Relaxed point defects in Mg2C (Fm-3m)

Each is one defect in a periodic cell, named by the atoms that it adds and removes. Nearby atoms may have rearranged, and its site needn't be the most stable one. Unless it was free, the lattice is the bulk crystal's, which may come from another functional.

Si in place of one Mg atom (C20Mg39Si), relaxed in r2SCAN:
60
Lattice="-2.7109 5.4218 8.1327 8.1327 5.4218 2.7109 -8.1327 5.4218 -2.7109" pbc="T T T"
Si -6.203 7.401 -0.765
C -5.496 5.583 -0.064
C -2.743 2.753 -0.036
C -2.653 8.096 -0.024
Mg -4.161 6.955 1.235
Mg -1.402 3.991 1.322
Mg -4.102 4.185 1.332
Mg 1.323 4.381 1.324
Mg 1.312 7.09 1.336
Mg -1.342 9.397 1.286
Mg 1.31 9.913 1.296
Mg -1.399 6.705 1.437
Mg 4.015 6.719 1.414
Mg -4.021 9.584 1.388
Mg 3.975 3.975 1.467
Mg -6.824 6.68 1.567
C 0.132 2.631 2.632
C -2.69 5.378 2.713
C 2.737 5.495 2.727
C -0.042 8.138 2.747
C -2.697 10.822 2.706
C -5.408 8.111 2.777
Mg 1.501 3.946 3.981
Mg -4.015 6.73 3.992
Mg 1.406 6.687 4.028
Mg 7.058 6.677 4.012
Mg -9.561 9.437 4.03
Mg -6.818 9.497 4.004
Mg -1.41 9.466 4.02
Mg -1.429 12.158 4.027
Mg -1.269 4.07 4.054
Mg 4.191 6.867 4.097
Mg -4.106 9.443 4.098
Mg 1.278 9.385 4.062
Mg -4.122 12.16 4.085
Mg -1.312 6.779 4.246
C 0.019 5.365 5.413
C -2.736 8.116 5.45
C 2.692 8.15 5.418
C -5.427 10.839 5.393
C -0.011 10.792 5.447
C -2.682 13.51 5.367
Mg -4.137 6.752 6.706
Mg 1.272 6.768 6.713
Mg -6.806 9.428 6.705
Mg -1.381 9.424 6.739
Mg 4.128 9.442 6.743
Mg -6.576 12.139 6.713
Mg -4.091 9.494 6.771
Mg 1.396 9.537 6.8
Mg -1.272 12.144 6.76
Mg -3.937 12.21 6.82
Mg 1.434 12.244 6.911
Mg -1.462 6.721 7.099
C 2.679 10.806 8.128
C -2.716 10.852 8.114
C -0.006 13.591 8.108
C -0.097 8.063 8.28
Mg 3.982 9.468 9.429
C 5.281 10.735 10.714

Si in place of one Mg atom (C48Mg95Si, charge +2), relaxed in r2SCAN:
144
Lattice="5.4218 -10.8435 -5.4218 -5.4218 -5.4218 -10.8435 2.7109 10.8435 -8.1327" pbc="T T T"
Mg 1.344 -9.513 -20.325
Mg 1.322 -6.814 -20.297
Mg 1.346 -4.133 -20.32
Mg 4.064 -4.071 -20.323
Mg 1.35 -1.364 -20.327
C 2.711 -5.423 -18.976
C 0.029 -2.72 -19.006
Mg 1.295 -12.196 -17.63
Mg 1.351 -9.486 -17.612
Mg 1.356 -6.778 -17.602
Mg -1.35 -4.071 -17.631
Mg 1.362 -4.068 -17.61
Mg 4.065 -4.068 -17.611
Mg -1.35 -1.356 -17.621
Mg 1.363 -1.364 -17.623
Mg 4.07 -1.364 -17.613
Mg -1.354 1.345 -17.619
Mg 1.349 1.35 -17.623
Mg -1.357 4.058 -17.617
C -0.002 -10.849 -16.267
C 2.712 -8.131 -16.266
C 0.003 -5.419 -16.266
C -2.701 -2.715 -16.272
C 2.713 -2.706 -16.255
C 0.002 -0.006 -16.267
C -2.712 2.705 -16.256
Mg -1.367 -12.191 -14.973
Mg 1.352 -12.193 -14.911
Mg -1.346 -9.483 -14.915
Mg 1.356 -9.481 -14.91
Mg -1.349 -6.775 -14.926
Mg 1.364 -6.773 -14.906
Mg 4.072 -6.769 -14.909
Mg -1.354 -4.067 -14.92
Mg 1.357 -4.069 -14.899
Mg 4.07 -4.059 -14.906
Mg -1.356 -1.367 -14.908
Mg 6.775 -1.361 -14.902
Mg 1.358 -1.346 -14.912
Mg 4.068 -1.347 -14.9
Mg -1.354 1.345 -14.915
Mg 1.346 1.36 -14.92
Mg 4.057 1.359 -14.902
Mg -1.421 4.053 -14.898
Mg 1.349 4.063 -14.906
C 0.165 -13.721 -13.719
C -2.691 -10.87 -13.566
C 2.71 -10.845 -13.556
C 0.008 -8.136 -13.558
C -2.706 -5.424 -13.552
C 2.702 0.006 -13.556
C -0.011 2.733 -13.581
C 2.721 -5.411 -13.55
C -0.024 -2.716 -13.529
C 5.451 -2.68 -13.543
C -2.717 -0.027 -13.531
Mg 1.416 -12.192 -12.193
Mg -1.345 -9.508 -12.206
Mg 1.364 -9.482 -12.207
Mg 4.074 -9.465 -12.205
Mg -4.001 -6.789 -12.208
Mg -1.319 -6.809 -12.229
Mg 1.379 -6.772 -12.197
Mg 4.083 -6.764 -12.207
Mg -4.066 -4.071 -12.206
Mg -1.345 -4.125 -12.212
Mg 1.364 -4.061 -12.19
Mg 4.074 -4.057 -12.19
Mg 1.345 -1.356 -12.199
Mg -1.352 -1.349 -12.208
Mg 4.057 -1.347 -12.195
Mg -1.371 1.354 -12.198
Mg 1.351 1.357 -12.208
Mg 4.055 1.353 -12.2
Mg 6.769 1.353 -12.196
Mg -1.358 4.07 -12.193
Mg 1.344 4.072 -12.2
Mg 4.057 4.055 -12.201
Mg 1.345 6.78 -12.192
Mg 6.767 -1.364 -12.133
C 0.012 -10.87 -10.864
C 2.701 2.707 -10.853
C -2.705 -8.136 -10.845
C 2.716 -8.13 -10.844
C -0.002 -5.42 -10.844
C 5.43 -5.423 -10.845
C 2.709 -2.707 -10.844
C -0.031 -0.019 -10.845
C 5.423 -0.002 -10.843
C 0.003 5.431 -10.842
C -5.258 -5.26 -10.677
C -2.884 -2.88 -10.675
Mg 1.368 -9.478 -9.497
Mg 4.079 -9.484 -9.494
Mg -1.347 -6.782 -9.549
Mg 1.362 -6.766 -9.493
Mg 4.072 -6.775 -9.507
Si -4.07 -4.066 -9.486
Mg -1.352 -4.064 -9.491
Mg 1.359 -4.062 -9.488
Mg 4.065 -4.067 -9.487
Mg 1.351 -1.356 -9.494
Mg 4.048 -1.359 -9.489
Mg 4.058 1.349 -9.499
Mg -1.362 1.367 -9.492
Mg 1.347 1.357 -9.485
Mg 1.357 4.069 -9.493
Mg 4.067 4.055 -9.493
Mg 1.362 6.779 -9.478
Mg 4.071 6.767 -9.478
Mg -1.355 -1.344 -9.429
C -2.878 -5.257 -8.299
C 2.731 -10.833 -8.107
C -0.025 -8.11 -8.143
C 5.424 -8.134 -8.131
C 2.706 -5.417 -8.137
C -0.006 -2.707 -8.135
C 5.419 -2.717 -8.126
C 2.712 -0.001 -8.139
C 0.002 2.714 -8.138
C 2.721 5.418 -8.137
Mg 4.056 -9.428 -6.786
Mg 1.336 -6.768 -6.785
Mg 4.034 -6.747 -6.811
Mg 1.359 -4.061 -6.786
Mg 4.065 -4.052 -6.778
Mg -1.349 -4.003 -6.771
Mg 1.371 -1.352 -6.783
Mg 4.074 -1.351 -6.784
Mg 1.363 1.357 -6.782
Mg 1.366 4.061 -6.786
Mg 1.366 6.77 -6.772
Mg -1.324 -1.319 -6.746
C 2.707 -8.131 -5.426
C -0.028 -5.412 -5.443
C -2.707 -2.706 -5.419
C 2.712 -2.711 -5.423
C 0.006 0.004 -5.418
Mg 1.363 -4.059 -4.074
Mg 1.363 -1.349 -4.072
Mg 1.361 1.349 -4.074
Mg 1.362 4.051 -4.075
Mg -1.345 -1.349 -4.047
C 0.013 -2.691 -2.684
